Relaxed point defects in Li2CdGeO4 (Pmn21)

Each is one defect in a periodic cell, named by the atoms that it adds and removes. Nearby atoms may have rearranged, and its site needn't be the most stable one. Unless it was free, the lattice is the bulk crystal's, which may come from another functional.

Ge in place of one O atom (Cd8Ge9Li16O31, charge +4), loosely relaxed in r2SCAN:
64
Lattice="6.6562 5.4366 -5.1294 6.6562 -5.4366 -5.1294 -6.6562 5.4366 -5.1294" pbc="T T T"
O 6.693 4.201 -13.531
Li 4.957 3.679 -12.856
Li 8.467 3.722 -12.874
O 10.071 1.26 -11.104
O 3.323 6.63 -11.101
O 1.434 3.687 -10.975
O 5.307 3.862 -10.981
O 1.332 8.902 -10.973
O 6.794 0.731 -10.86
O 8.208 3.684 -10.941
O 3.301 1.161 -10.81
Li 5.284 1.976 -10.509
Li 8.328 1.783 -10.408
Li 1.453 1.916 -10.352
Cd 3.331 4.477 -10.284
Ge 6.789 4.459 -10.254
Li 1.606 7.119 -10.342
Ge 0.005 4.449 -10.249
Ge 0.003 9.714 -10.166
Ge 3.389 0.966 -8.874
O 6.716 -1.091 -8.56
O 4.863 1.859 -8.605
O 3.394 -0.73 -8.475
O 8.609 1.869 -8.477
O 6.692 4.236 -8.509
O 0.093 4.363 -8.475
O 2.055 7.366 -8.471
O -1.871 1.886 -8.372
O 1.95 1.864 -8.428
O -1.982 7.234 -8.212
O 10.007 -0.695 -8.146
O 3.391 4.76 -8.067
Cd 0.047 0.932 -7.883
Cd 0.106 6.551 -7.943
Li 1.778 3.656 -7.765
Li 8.392 -1.704 -7.72
Li 4.938 -1.643 -7.677
Cd 6.689 1.04 -7.724
Ge 10.001 1.036 -7.75
Li 4.963 3.571 -7.743
Li 8.253 3.57 -7.677
Ge 3.422 6.517 -7.749
Li -1.45 3.627 -7.645
Ge -3.332 6.374 -7.487
O 5.251 -1.834 -5.782
O -1.17 3.406 -5.755
O 5.213 3.541 -5.768
O 1.559 3.429 -5.645
O 6.584 0.753 -5.521
O 6.669 -4.814 -5.351
O 0.299 0.858 -5.445
Cd -3.274 3.739 -5.35
Li -1.619 1.539 -5.343
Li 5.111 -3.681 -5.167
Ge 2.066 1.61 -5.217
Ge 0.101 4.505 -5.205
Cd 3.435 4.63 -5.227
Li 5.041 1.798 -5.049
Cd 3.405 -1.646 -4.719
Li -0.206 2.52 -4.004
O -1.729 1.797 -3.288
O 1.844 1.686 -3.184
O 3.356 -0.811 -2.649
Cd -0.066 0.66 -2.344

Ge in place of one O atom (Cd8Ge9Li16O31, charge +6), loosely relaxed in r2SCAN:
64
Lattice="6.6562 5.4366 -5.1294 6.6562 -5.4366 -5.1294 -6.6562 5.4366 -5.1294" pbc="T T T"
O 6.403 4.552 -13.343
O 4.804 6.84 -13.309
Li 8.317 3.741 -12.804
Ge 5.012 5.117 -12.347
O 3.71 6.091 -11.201
O 3.451 1.092 -11.094
O 1.457 3.531 -11.004
O 9.951 1.214 -10.942
O 5.289 4.043 -10.888
O 8.091 3.658 -10.832
O 6.708 0.61 -10.595
O 1.352 9.132 -10.624
Li 1.835 1.739 -10.466
Li 5.057 1.55 -10.296
Li 8.284 1.741 -10.311
Li 1.416 7.31 -10.088
Ge -0.063 10.019 -10.109
Cd 3.206 4.048 -9.877
Ge 6.761 4.102 -9.877
O 2.245 2.142 -8.559
O 6.687 -1.309 -8.473
O 0.022 4.149 -8.533
O -1.844 6.89 -8.497
O 4.91 1.982 -8.412
Cd 0.219 1.877 -8.301
O 8.392 1.94 -8.289
O 6.62 4.558 -8.251
O 1.856 7.31 -8.261
O 10.102 -0.759 -8.148
O 3.322 -0.603 -8.069
O 3.385 4.785 -7.857
Cd 6.564 0.761 -7.764
Li 8.415 -1.864 -7.742
Li 4.905 -1.733 -7.707
Ge 3.464 1.14 -7.745
Ge 9.73 1.063 -7.725
Li -1.753 3.741 -7.681
Cd 0.037 6.278 -7.675
Li 1.749 3.809 -7.64
Ge 3.313 6.561 -7.597
Li 5.029 3.698 -7.464
Li 8.254 3.744 -7.443
O 3.43 1.208 -5.982
O 5.25 -1.88 -5.805
O 1.335 3.443 -5.849
O -1.483 3.533 -5.818
O 6.77 0.657 -5.575
O 5.185 3.638 -5.467
O 6.663 -4.567 -5.35
Cd 3.165 4.507 -5.431
Li 5.139 1.621 -5.273
Li 4.916 -3.626 -5.18
Ge 6.701 -1.072 -5.197
Cd 3.428 -0.881 -5.185
Li 1.98 1.894 -5.085
Ge -0.041 4.288 -5.113
Cd -3.312 4.495 -5.1
Li -1.978 1.938 -5.028
Li 4.69 3.181 -3.671
O 1.974 1.765 -3.236
O -1.946 1.901 -3.2
O 3.218 -0.895 -2.949
Ge 3.346 0.844 -2.584
Cd -0.001 1.439 -2.437

Ge in place of one O atom (Cd8Ge9Li16O31, charge -2), loosely relaxed in r2SCAN:
64
Lattice="6.6562 5.4366 -5.1294 6.6562 -5.4366 -5.1294 -6.6562 5.4366 -5.1294" pbc="T T T"
O 6.66 4.348 -13.769
Li 5.061 3.629 -12.924
Li 8.307 3.589 -12.903
Ge 3.416 6.531 -12.824
O 5.558 2.915 -11.265
O 3.29 1.142 -11.085
O 3.12 6.849 -11.11
O 10.009 0.928 -10.982
O 8.309 3.288 -10.997
O 1.37 9.038 -11.009
O 1.587 3.823 -10.769
O 6.73 0.633 -10.504
Li 1.663 1.926 -10.384
Cd 3.705 4.675 -10.384
Li 8.423 1.581 -10.278
Ge 6.747 3.866 -10.304
Li 1.511 7.268 -10.273
Li 4.933 1.573 -10.22
Ge 0.077 4.566 -10.194
O 8.662 1.766 -8.478
O -1.882 1.934 -8.475
O 1.85 1.852 -8.454
O 6.66 3.563 -8.517
O -1.975 7.26 -8.53
O 6.671 -1.115 -8.37
O 4.631 1.747 -8.367
O -0.015 4.509 -8.416
O 1.813 7.185 -8.353
O 3.235 -0.752 -8.128
O 3.307 4.69 -8.118
O 10.1 -0.689 -7.97
Cd 6.683 1.188 -7.832
Li 8.386 3.525 -7.755
Li 4.893 3.558 -7.781
Li 1.641 3.69 -7.766
Cd -0.008 0.995 -7.729
Ge 3.203 0.98 -7.706
Li -1.628 3.702 -7.7
Li 4.991 -1.686 -7.609
Li 8.345 -1.685 -7.56
Ge 3.237 6.401 -7.621
Cd -0.124 6.634 -7.507
O 3.253 1.068 -5.93
O 5.167 3.592 -5.866
O 6.648 -4.709 -5.775
O 1.405 3.556 -5.767
O 5.337 -1.762 -5.722
O -1.509 3.714 -5.717
O 6.606 0.815 -5.617
Ge -0.533 0.588 -5.379
Li 5.015 -3.625 -5.29
Li 4.967 1.759 -5.268
Ge 6.6 4.449 -5.274
Cd -3.468 4.53 -5.219
Cd 3.35 -1.064 -5.149
Li 1.743 1.832 -5.084
Ge -0.003 4.343 -5.014
Cd 3.302 4.329 -5.027
Li -2.22 2.171 -4.88
O 1.912 1.986 -3.17
O 3.276 -0.691 -2.958
O -2.097 2.01 -2.993
Cd -0.077 0.908 -2.867
Ge 3.3 1.068 -2.601

Ge in place of one O atom (Cd8Ge9Li16O31, charge +3, atomic moments summing to 0.8 μB), loosely relaxed in r2SCAN:
64
Lattice="6.6562 5.4366 -5.1294 6.6562 -5.4366 -5.1294 -6.6562 5.4366 -5.1294" pbc="T T T"
O 6.674 4.008 -13.68
Li 8.398 3.514 -12.898
Li 4.959 3.598 -12.873
Ge 3.432 6.542 -12.698
O 3.311 1.017 -11.073
O 10.014 0.975 -10.956
O 5.233 3.508 -10.964
O 8.017 3.53 -10.998
O 1.423 8.953 -10.986
O 3.399 6.657 -10.94
O 1.427 3.644 -10.648
O 6.733 0.797 -10.522
Cd 3.445 4.515 -10.368
Li 1.647 1.71 -10.339
Li 4.949 1.731 -10.277
Li 8.429 1.805 -10.242
Ge 6.624 4.313 -10.232
Li 1.678 7.202 -10.199
O 6.641 4.248 -8.465
O 1.892 1.788 -8.442
O 4.783 1.864 -8.386
Li 1.842 3.652 -8.413
O -1.939 7.251 -8.366
O 8.748 1.922 -8.35
O -0.162 4.381 -8.346
O 1.946 7.167 -8.302
O 6.69 -0.965 -8.234
O 3.365 4.672 -8.129
O 3.323 -0.69 -8.023
O 10.098 -0.62 -8.015
O -1.655 1.999 -8.047
Cd 0.257 0.501 -7.771
Li 8.355 3.696 -7.758
Ge 3.359 1.089 -7.729
Cd 6.746 1.271 -7.676
Li 4.951 3.651 -7.723
Li 4.999 -1.775 -7.615
Ge 3.365 6.376 -7.607
Cd -0.022 6.683 -7.577
Li 8.346 -1.73 -7.523
Ge -0.323 3.027 -7.044
O 3.232 1.317 -5.961
O 5.148 3.565 -5.82
O -1.279 3.678 -5.608
O 6.662 -4.818 -5.45
O 5.133 -1.812 -5.538
O -0.025 0.637 -5.529
O 6.636 0.778 -5.466
Cd 3.139 -0.815 -5.44
Li 5.057 -3.75 -5.197
Ge 6.628 4.283 -5.189
Ge 6.606 -0.935 -5.102
Li 1.596 1.65 -5.051
Li 4.95 1.793 -5.135
Cd 3.227 4.32 -5.1
Cd -3.37 4.398 -5.141
Li -1.645 1.731 -4.919
Ge 0.264 4.555 -4.854
Li 4.58 -1.698 -3.579
O 3.155 -0.642 -3.179
O 1.864 1.954 -3.177
O -1.862 1.83 -3.052
Ge 3.28 1.029 -2.589
Cd 0.043 0.904 -2.549

Ge in place of one O atom (Cd8Ge9Li16O31, charge +1, atomic moments summing to 0.7 μB), loosely relaxed in r2SCAN:
64
Lattice="6.6562 5.4366 -5.1294 6.6562 -5.4366 -5.1294 -6.6562 5.4366 -5.1294" pbc="T T T"
O 6.609 4.207 -13.635
Li 4.939 3.598 -12.884
Li 8.323 3.616 -12.899
O 9.983 1.03 -11.07
O 3.399 6.876 -11.064
O 3.335 0.943 -11.019
O 5.245 3.499 -10.964
O 8.071 3.559 -10.971
O 1.367 9.01 -10.921
O 1.519 3.655 -10.621
O 6.672 0.893 -10.473
Cd 3.517 4.72 -10.531
Li 1.618 1.624 -10.392
Li 8.382 1.816 -10.282
Li 4.918 1.748 -10.215
Ge 6.645 4.265 -10.199
Ge -0.002 4.481 -10.224
Li 1.633 7.253 -10.224
Li 2.146 3.463 -8.737
O 1.886 1.622 -8.516
O -1.929 1.847 -8.463
O 8.549 1.896 -8.379
O 6.612 4.137 -8.425
O -0.117 4.411 -8.383
O 4.659 1.871 -8.32
O 3.409 4.755 -8.289
O -1.956 7.223 -8.334
O 1.88 7.237 -8.338
O 6.651 -0.891 -8.119
O 3.368 -0.818 -8.092
Li -1.904 3.673 -8.057
O 9.98 -0.66 -7.88
Cd -0.085 0.771 -7.716
Ge 3.295 0.928 -7.721
Ge 9.973 1.125 -7.703
Li 4.878 3.655 -7.681
Li 8.308 3.66 -7.691
Ge -3.37 6.414 -7.656
Ge 3.331 6.443 -7.712
Li 5.029 -1.773 -7.645
Cd 6.611 1.31 -7.604
Li 8.311 -1.759 -7.506
Cd -0.033 6.597 -7.541
Ge 0.424 3.22 -6.942
O 3.236 1.084 -5.939
O 5.265 -1.851 -5.696
O 5.064 3.613 -5.734
O 6.608 -4.776 -5.595
O -0.973 3.74 -5.649
O -0.034 0.596 -5.356
O 6.629 0.777 -5.422
Cd 3.303 -1.042 -5.262
Li 5.003 -3.721 -5.221
Cd -3.24 4.256 -5.182
Ge 6.57 4.372 -5.153
Li 4.896 1.783 -5.115
Li -1.533 1.858 -5.093
Cd 3.065 4.378 -5.105
Li 1.656 1.498 -4.999
Ge 0.418 4.687 -4.721
O -1.913 1.894 -3.209
O 1.856 1.864 -3.122
O 3.216 -0.733 -3.036
Cd -0.063 0.87 -2.675

Ge in place of one O atom (Cd8Ge9Li16O31, charge +5, atomic moments summing to 0.8 μB), loosely relaxed in r2SCAN:
64
Lattice="6.6562 5.4366 -5.1294 6.6562 -5.4366 -5.1294 -6.6562 5.4366 -5.1294" pbc="T T T"
O 6.476 4.243 -13.423
Li 8.348 3.677 -12.831
Ge 5.294 5.06 -12.239
O 3.878 6.147 -11.213
O 3.324 1.152 -11.048
O 9.983 1.196 -11.004
O 1.447 3.547 -10.983
O 5.282 3.757 -10.896
O 8.112 3.589 -10.835
O 1.384 9.078 -10.716
O 6.677 0.722 -10.631
Li 4.977 1.612 -10.316
Li 1.679 1.74 -10.294
Li 8.344 1.686 -10.266
Li 1.466 7.279 -10.162
Ge -0.036 9.929 -10.139
Cd 3.212 4.121 -9.973
Ge 6.752 3.94 -9.883
Li -1.858 8.658 -8.774
O 6.677 -1.198 -8.493
O 0.034 4.199 -8.498
O 4.777 1.917 -8.4
O 2.016 2.007 -8.406
O -2.04 2.086 -8.446
O -1.899 6.922 -8.445
O 6.611 4.426 -8.265
O 1.912 7.277 -8.337
O 10.404 -0.639 -8.197
O 8.441 1.793 -8.229
O 3.305 -0.676 -8.104
O 3.409 4.753 -7.927
Ge 9.972 1.131 -7.774
Cd 0.001 1.95 -7.834
Li 8.346 -1.8 -7.73
Li 4.941 -1.736 -7.735
Cd 6.531 0.838 -7.691
Ge 3.348 1.059 -7.719
Li 1.77 3.801 -7.677
Li -1.823 3.881 -7.726
Cd 0.045 6.354 -7.723
Ge 3.355 6.53 -7.65
Li 4.988 3.62 -7.495
Li 8.271 3.641 -7.483
O 3.362 1.111 -5.951
O 5.262 -1.839 -5.853
O -1.433 3.606 -5.855
O 1.363 3.542 -5.838
O 6.728 0.669 -5.507
O 5.204 3.553 -5.535
O 6.613 -4.657 -5.359
Cd 3.247 4.511 -5.418
Li 4.95 -3.586 -5.188
Ge 6.687 -1.071 -5.157
Li 5.056 1.583 -5.236
Cd 3.431 -0.964 -5.114
Li 1.953 1.93 -5.091
Ge -0.021 4.406 -5.123
Cd -3.322 4.507 -5.147
Li -1.861 1.991 -5.043
O -1.884 1.874 -3.221
O 1.916 1.855 -3.241
O 3.122 -0.797 -2.913
Ge 3.266 0.934 -2.546
Cd 0.011 1.294 -2.408

Ge in place of one O atom (Cd8Ge9Li16O31, charge -1, atomic moments summing to 0.6 μB), loosely relaxed in r2SCAN:
64
Lattice="6.6562 5.4366 -5.1294 6.6562 -5.4366 -5.1294 -6.6562 5.4366 -5.1294" pbc="T T T"
O 6.638 4.242 -13.75
Li 5.021 3.595 -12.856
Li 8.255 3.595 -12.861
Ge 3.366 6.446 -12.819
O 3.321 1.091 -11.039
O 9.955 1.088 -11.034
O 5.203 3.339 -10.958
O 8.071 3.339 -10.962
O 3.266 6.548 -11.047
O 1.431 8.972 -10.987
O 1.413 3.661 -10.889
O 6.64 0.703 -10.602
Li 1.642 1.819 -10.412
Ge 6.638 4.178 -10.257
Cd 3.408 4.394 -10.344
Li 1.605 7.182 -10.299
Li 4.962 1.657 -10.244
Li 8.317 1.657 -10.242
Ge -0.019 4.464 -10.225
O -1.97 1.869 -8.493
O 1.935 1.869 -8.493
O -0.018 4.352 -8.451
O 6.639 -1.089 -8.434
O 4.699 1.759 -8.365
O 8.58 1.762 -8.368
O 6.639 3.957 -8.447
O -1.893 7.228 -8.395
O 1.858 7.227 -8.395
O 3.322 4.704 -8.122
O 3.235 -0.75 -8.043
O 10.04 -0.748 -8.04
Cd -0.017 0.954 -7.966
Li 4.91 3.568 -7.759
Li 8.366 3.567 -7.758
Li 4.981 -1.744 -7.658
Li 8.295 -1.746 -7.659
Ge 3.255 1.008 -7.691
Cd 6.641 1.091 -7.742
Li -1.682 3.639 -7.733
Li 1.645 3.639 -7.73
Ge -3.307 6.434 -7.679
Ge 3.269 6.432 -7.674
Cd -0.017 6.45 -7.646
O 3.352 1.108 -5.918
O 5.187 3.538 -5.858
O 5.205 -1.776 -5.758
O -1.515 3.723 -5.764
O 1.477 3.721 -5.767
O 6.642 -4.776 -5.688
O 6.638 0.754 -5.535
Ge -0.028 1.017 -5.512
Li 4.976 -3.616 -5.283
Ge 6.637 4.356 -5.257
Cd 3.209 -1.046 -5.215
Li 5.014 1.746 -5.17
Ge -0.018 4.399 -5.077
Cd -3.441 4.513 -5.116
Cd 3.4 4.506 -5.111
Li -2.126 2.099 -4.977
Li 2.076 2.092 -4.988
O -2.003 1.917 -3.109
O 1.967 1.918 -3.119
O 3.297 -0.732 -2.995
Cd -0.017 0.861 -2.829

Ge in place of one Li atom (Cd8Ge9Li15O32, charge +3), loosely relaxed in r2SCAN:
64
Lattice="6.6562 5.4366 -5.1294 6.6562 -5.4366 -5.1294 -6.6562 5.4366 -5.1294" pbc="T T T"
O 6.639 4.261 -13.587
Li 8.304 3.644 -12.842
Li 4.954 3.669 -12.831
O 3.287 1.093 -11.062
O 9.991 1.247 -11.067
O 3.329 6.549 -11.056
O 1.453 3.58 -10.922
O 8.082 3.625 -10.919
O 5.242 3.72 -10.892
O 1.418 9.007 -10.943
O 6.707 0.685 -10.73
Li 5.005 1.819 -10.31
Li 8.283 1.772 -10.301
Li 1.662 7.207 -10.308
Li 1.676 1.799 -10.25
Ge 0.028 4.398 -10.244
Ge 6.695 4.413 -10.204
Cd 3.305 4.482 -10.237
Ge 0.007 9.785 -10.232
O 6.686 -1.124 -8.468
O 0.01 4.299 -8.469
O 6.672 4.437 -8.45
O -1.964 1.876 -8.38
O 8.53 1.852 -8.383
O -1.944 7.292 -8.365
O 1.914 7.316 -8.401
O 4.746 1.827 -8.317
O 1.877 1.853 -8.265
O 3.333 -0.739 -8.055
O 9.964 -0.707 -8.14
Cd -0.081 0.969 -7.96
O 3.309 4.741 -8.009
Li 1.679 3.689 -7.758
Cd 0.017 6.455 -7.833
Li 5.009 -1.792 -7.734
Li 8.356 -1.718 -7.689
Ge 3.314 0.991 -7.747
Cd 6.673 1.006 -7.68
Ge 9.944 1.03 -7.697
Li -1.645 3.64 -7.71
Li 8.308 3.646 -7.71
Li 4.981 3.672 -7.719
Ge -3.268 6.375 -7.681
Ge 3.321 6.509 -7.714
O 3.177 1.11 -5.864
O 5.306 -1.886 -5.839
O -1.407 3.582 -5.794
O 5.228 3.578 -5.805
O 1.447 3.446 -5.676
O 0.209 0.817 -5.552
O 6.633 0.708 -5.492
O 6.671 -4.746 -5.413
Li -1.722 1.807 -5.178
Ge 1.679 1.754 -5.154
Cd -3.352 4.366 -5.16
Cd 3.441 4.628 -5.198
Li 5.016 -3.646 -5.146
Cd 3.394 -1.329 -5.128
Li 5.038 1.795 -5.139
Ge -0.058 4.444 -5.086
O 1.891 1.76 -3.372
O -1.89 1.842 -3.278
O 3.319 -0.762 -2.996
Cd -0.101 1.031 -2.413

Ge in place of one Li atom (Cd8Ge9Li15O32, charge +1), loosely relaxed in r2SCAN:
64
Lattice="6.6562 5.4366 -5.1294 6.6562 -5.4366 -5.1294 -6.6562 5.4366 -5.1294" pbc="T T T"
O 6.65 4.293 -13.641
Li 8.304 3.673 -12.851
Li 4.988 3.633 -12.827
O 9.995 1.205 -11.066
O 3.202 6.635 -11.055
O 3.309 1.006 -11.006
O 1.416 9.045 -10.972
O 5.167 3.327 -10.911
O 1.465 3.617 -10.877
O 8.022 3.646 -10.947
O 5.989 5.904 -10.88
O 6.731 0.674 -10.676
Cd 3.408 4.509 -10.352
Li 1.688 1.799 -10.251
Li 8.302 1.812 -10.315
Ge 6.506 4.319 -10.305
Li 1.605 7.256 -10.272
Li 4.989 1.627 -10.246
Ge 0.04 4.436 -10.212
O 6.633 4.349 -8.525
O 6.703 -1.115 -8.443
O -1.932 1.888 -8.393
O 8.556 1.862 -8.414
O 0.034 4.334 -8.437
O 1.923 7.325 -8.371
O 1.91 1.83 -8.28
O 4.788 1.809 -8.338
O -1.889 7.259 -8.349
O 10.007 -0.678 -8.062
O 3.339 4.751 -8.1
O 3.344 -0.732 -8.039
Cd -0.048 0.975 -7.781
Li 1.72 3.679 -7.751
Li 8.3 3.664 -7.767
Li 5.03 -1.77 -7.689
Li 8.371 -1.717 -7.651
Ge 3.362 1.008 -7.703
Cd 6.706 1.023 -7.686
Ge 9.973 1.078 -7.687
Li -1.636 3.659 -7.716
Li 4.978 3.655 -7.741
Cd 0.037 6.475 -7.743
Ge 3.34 6.494 -7.712
Ge -3.253 6.405 -7.635
O 3.416 1.193 -5.879
O 5.273 -1.802 -5.778
O -1.361 3.58 -5.78
O 5.241 3.623 -5.821
O 1.548 3.55 -5.658
O 6.671 -4.693 -5.531
O 6.664 0.739 -5.489
Li 5.025 -3.605 -5.168
Cd 3.319 -1.129 -5.179
Ge 1.655 1.661 -5.168
Li -1.807 1.799 -5.159
Li 5.087 1.834 -5.121
Cd -3.325 4.313 -5.139
Ge 0.026 4.41 -5.075
Ge 6.671 4.429 -5.147
Cd 3.452 4.608 -5.129
O -1.89 1.886 -3.233
O 2 1.886 -3.228
O 3.327 -0.735 -2.994
Cd -0.021 0.983 -2.604

Ge in place of one Cd atom (Cd7Ge9Li16O32, charge +2), loosely relaxed in r2SCAN:
64
Lattice="6.6562 5.4366 -5.1294 6.6562 -5.4366 -5.1294 -6.6562 5.4366 -5.1294" pbc="T T T"
O 6.605 4.338 -13.603
Li 5.006 3.608 -12.875
Li 8.328 3.669 -12.872
O 3.324 6.452 -11.141
O 9.979 0.868 -11
O 3.324 1.107 -11.015
O 1.412 3.621 -10.97
O 5.235 3.621 -10.972
O 8.089 3.628 -10.932
O 1.241 9.005 -10.942
O 6.699 0.749 -10.696
Li 1.641 1.793 -10.288
Li 5.005 1.794 -10.288
Li 8.249 1.848 -10.307
Cd 3.324 4.348 -10.291
Ge 6.652 4.43 -10.265
Li 1.627 7.201 -10.294
O 6.694 -1.099 -8.472
O 9.981 -0.642 -8.525
O 0.043 4.308 -8.487
O 6.597 4.308 -8.489
O 1.894 1.839 -8.353
O 4.75 1.839 -8.353
O -1.893 1.86 -8.403
O 8.535 1.858 -8.403
O -1.937 7.265 -8.37
O 1.91 7.263 -8.321
O 3.322 -0.746 -8.207
O 3.32 4.671 -8.097
Ge 9.978 1.081 -7.776
Cd -0.032 6.431 -7.791
Li 4.971 -1.767 -7.742
Li 8.289 -1.833 -7.743
Cd 0 1.021 -7.701
Ge 3.322 0.977 -7.738
Cd 6.644 1.02 -7.699
Li 1.698 3.636 -7.746
Li 4.946 3.635 -7.747
Li -1.613 3.661 -7.734
Li 8.254 3.661 -7.736
Ge -3.335 6.441 -7.657
Ge 3.32 6.4 -7.739
O 3.324 1.072 -5.96
O 5.214 -1.809 -5.803
O -1.251 3.567 -5.812
O 6.605 -4.686 -5.566
O 1.777 3.83 -5.647
O 4.87 3.834 -5.65
O 0.026 0.749 -5.498
O 6.62 0.749 -5.497
Cd -3.334 4.382 -5.284
Li 5.053 -3.588 -5.177
Li -1.638 1.764 -5.165
Li 1.734 1.767 -5.154
Li 4.913 1.765 -5.153
Ge 3.323 4.641 -5.19
Cd 3.323 -0.976 -5.111
Ge 6.651 -1.007 -5.135
Ge 0.072 4.487 -5.093
Ge 6.573 4.488 -5.094
O -1.926 1.826 -3.193
O 1.921 1.826 -3.239
O 3.32 -0.756 -2.876
Cd 0.017 0.993 -2.662

Ge in place of one Cd atom (Cd7Ge9Li16O32, charge +1, atomic moments summing to 0.8 μB), loosely relaxed in r2SCAN:
64
Lattice="6.6562 5.4366 -5.1294 6.6562 -5.4366 -5.1294 -6.6562 5.4366 -5.1294" pbc="T T T"
O 6.667 4.35 -13.598
Li 5.024 3.641 -12.9
Li 8.344 3.653 -12.858
O 3.323 6.468 -11.135
O 9.979 0.813 -10.982
O 3.324 1.141 -11.038
O 1.405 3.628 -10.98
O 5.241 3.628 -10.98
O 8.091 3.603 -10.927
O 1.362 9.019 -10.926
O 6.634 0.762 -10.675
Li 1.656 1.815 -10.29
Li 4.99 1.815 -10.29
Li 8.261 1.798 -10.303
Cd 3.323 4.373 -10.322
Ge 6.661 4.43 -10.272
Li 1.655 7.203 -10.282
Ge 0 9.915 -10.231
O 6.632 -1.086 -8.468
O 9.977 -0.654 -8.456
O 0.013 4.314 -8.496
O 6.629 4.314 -8.496
O 4.744 1.85 -8.357
O -1.899 1.867 -8.397
O 1.898 1.85 -8.356
O 8.541 1.868 -8.397
O -1.921 7.284 -8.374
O 1.919 7.238 -8.303
O 3.321 -0.725 -8.15
O 3.322 4.65 -8.134
Li 8.275 -1.796 -7.77
Ge 9.977 1.056 -7.778
Cd -0.031 6.43 -7.766
Li 4.956 -1.783 -7.729
Cd -0.003 1.031 -7.718
Ge 3.321 1.007 -7.711
Cd 6.646 1.032 -7.717
Li 1.672 3.646 -7.749
Li 4.97 3.646 -7.75
Li -1.65 3.665 -7.729
Li 8.292 3.665 -7.729
Ge 3.322 6.364 -7.692
Ge -3.334 6.47 -7.682
O 3.323 1.1 -5.935
O 5.211 -1.835 -5.798
O -1.371 3.582 -5.797
O 1.547 3.772 -5.714
O 5.099 3.771 -5.716
O 6.668 -4.675 -5.545
O 0.017 0.748 -5.51
O 6.629 0.747 -5.51
Li 5.04 -3.639 -5.173
Li -1.666 1.767 -5.153
Li 1.7 1.807 -5.162
Li 4.946 1.807 -5.163
Cd -3.333 4.434 -5.235
Ge 3.322 4.456 -5.208
Cd 3.323 -0.972 -5.136
Ge 6.641 -1.007 -5.143
Ge -0.011 4.479 -5.101
O -1.932 1.802 -3.174
O 1.907 1.847 -3.244
O 3.321 -0.719 -2.921
Cd 0.017 0.993 -2.636
